Relaxed structures from a DFT study of N on O's site in amorphous In-Zn oxide (In:Zn = 2:1)

They can include metastable forms and reference structures, such as a clean host or a free molecule. Learned potentials proposed many of the starting structures, and made any amorphous part.

A periodic cell (In48NO95Zn24, charge -1), relaxed in HSE06:
168
Lattice="13.0532 0 0 0 13.0532 0 0 0 13.0532" pbc="T T T"
O 9.874 8.902 0.212
Zn 4.534 4.553 0.305
O 0.15 7.792 0.307
In 0.932 12.222 0.344
O 6.685 3.721 0.438
Zn 10.261 10.823 0.448
O 4.737 11.424 0.436
O 5.205 6.347 0.506
O 5.234 0.98 0.589
Zn 6.545 10.668 0.622
In 11.071 0.727 0.809
O 9.245 12.693 0.814
Zn 3.433 7.211 0.888
O 11.984 11.82 0.875
O 12.552 4.923 1.009
O 2.628 5.457 1.045
In 7.403 5.542 1.006
O 2.413 0.55 1.168
O 12.934 1.542 1.235
O 9.426 4.647 1.214
O 3.314 9.015 1.446
O 7.938 7.469 1.618
Zn 5.888 2.469 1.724
O 3.986 3.182 1.702
In 4.202 12.783 1.884
In 0.021 6.928 2.145
Zn 7.936 13.044 2.152
Zn 8.843 3.034 2.348
In 12.372 3.276 2.288
Zn 9.707 8.403 2.252
O 10.544 2.039 2.388
O 7.073 11.213 2.36
O 1.195 11.53 2.385
O 10.273 10.353 2.522
O 7.391 1.775 2.73
O 11.068 7.112 2.682
In 1.028 0.733 2.837
In 12.276 10.797 2.84
In 2.677 4.335 2.926
Zn 10.209 5.451 2.885
O 6.483 5.466 3.024
O 0.437 8.899 3.013
In 2.474 9.942 3.041
In 6.711 7.539 3.313
O 1.094 2.929 3.426
O 1.247 5.854 3.448
O 3.997 11.519 3.482
O 11.627 4.396 3.827
Zn 5.67 10.578 3.83
O 12.289 12.974 3.766
O 8.982 4.264 3.901
O 8.43 8.746 3.876
In 8.75 10.824 3.925
O 8.978 12.907 3.922
Zn 10.623 0.922 4.099
O 2.46 0.814 4.248
O 5.305 8.706 4.275
O 5.342 0.932 4.575
O 3.502 3.981 4.915
In 7.281 4.839 4.885
In 7.318 0.643 4.963
O 2.305 9.548 5.04
O 12.127 10.333 4.956
O 6.915 11.446 5.006
In 0.03 5.247 5.052
In 0.422 8.712 5.132
Zn 10.236 3.701 5.323
Zn 4.842 2.62 5.436
O 7.06 6.846 5.375
Zn 12.825 12.181 5.435
In 3.752 12.798 5.397
In 1.821 2.338 5.505
O 10.093 1.81 5.747
In 8.649 8.174 5.854
O 6.658 3.156 5.989
O 0.487 6.951 6.067
O 9.236 10.349 6.064
In 5.326 7.933 6.288
O 1.223 4.138 6.409
O 11.605 4.611 6.431
O 1.461 12.157 6.367
O 3.521 1.613 6.648
O 8.827 4.882 6.609
O 10.462 7.794 6.606
O 0.156 1.688 6.665
O 4.427 11.363 6.655
In 11.189 10.04 6.836
O 7.901 0.088 6.944
In 3.018 5.068 6.856
In 7.394 10.968 6.927
In 2.413 10.315 7.001
O 11.55 12.288 7.035
O 4.858 6.017 7.111
O 7.098 8.817 7.202
O 0.322 9.416 7.33
In 9.992 0.585 7.447
O 3.854 8.784 7.502
In 10.44 5.905 7.599
In 12.586 3.325 7.756
In 7.795 3.573 7.752
In 0.422 0.061 7.951
Zn 0.637 7.405 8.004
O 2.208 6.237 8.424
O 8.851 2.056 8.646
O 3.585 3.807 8.603
In 3.662 1.741 8.75
In 4.648 11.65 8.723
Zn 5.178 5.076 8.848
O 10.902 9.827 8.844
O 2.619 11.365 8.828
O 11.999 6.779 8.867
Zn 7.553 7.953 8.94
O 6.792 11.247 8.873
In 7.316 0.488 9.035
O 10.927 4.204 8.957
O 9.051 6.698 9.128
O 1.714 1.119 9.327
O 11.819 1.434 9.324
In 3.527 7.775 9.257
N 5.233 0.535 9.359
O 0.633 3.858 9.446
O 6.664 4.062 9.373
Zn 13.022 9.82 9.358
O 9.319 12.65 9.371
O 0.007 11.761 9.546
O 1.62 8.614 9.644
O 5.784 8.163 9.831
Zn 9.507 10.773 9.82
In 10.574 8.043 9.892
In 2.46 4.782 10.151
In 10.225 2.701 10.298
In 12.259 5.282 10.337
O 4.229 6.015 10.31
O 8.535 9.147 10.268
In 1.933 12.292 10.531
In 11.568 12.739 10.624
In 6.588 10.02 10.669
In 0.408 2.247 10.841
Zn 8.851 5.672 10.818
O 4.658 10.884 10.78
O 12.227 8.792 10.985
O 7.217 1.182 11.175
O 8.783 3.822 11.265
O 1.036 5.927 11.283
In 6.741 3.232 11.412
O 3.326 0.428 11.549
O 11.819 3.576 11.58
O 10.73 6.324 11.568
In 1.146 8.053 11.571
O 10.249 11.418 11.558
In 5.333 12.917 11.646
O 0.285 0.319 11.71
O 4.634 3.389 11.743
In 5.494 7.145 11.677
O 10.438 1.144 11.832
O 1.871 3.307 11.938
O 3.336 8.055 11.908
In 8.722 12.944 11.852
O 7.526 6.458 11.996
O 7.102 11.652 11.973
O 1.764 10.833 12.11
In 3.642 10.003 12.549
Zn 11.428 7.99 12.649
O 6.363 9.037 12.563
Zn 8.154 8.194 12.78
In 3.344 2.046 12.871
Zn 10.818 4.709 12.918
Zn 1.123 4.866 12.974
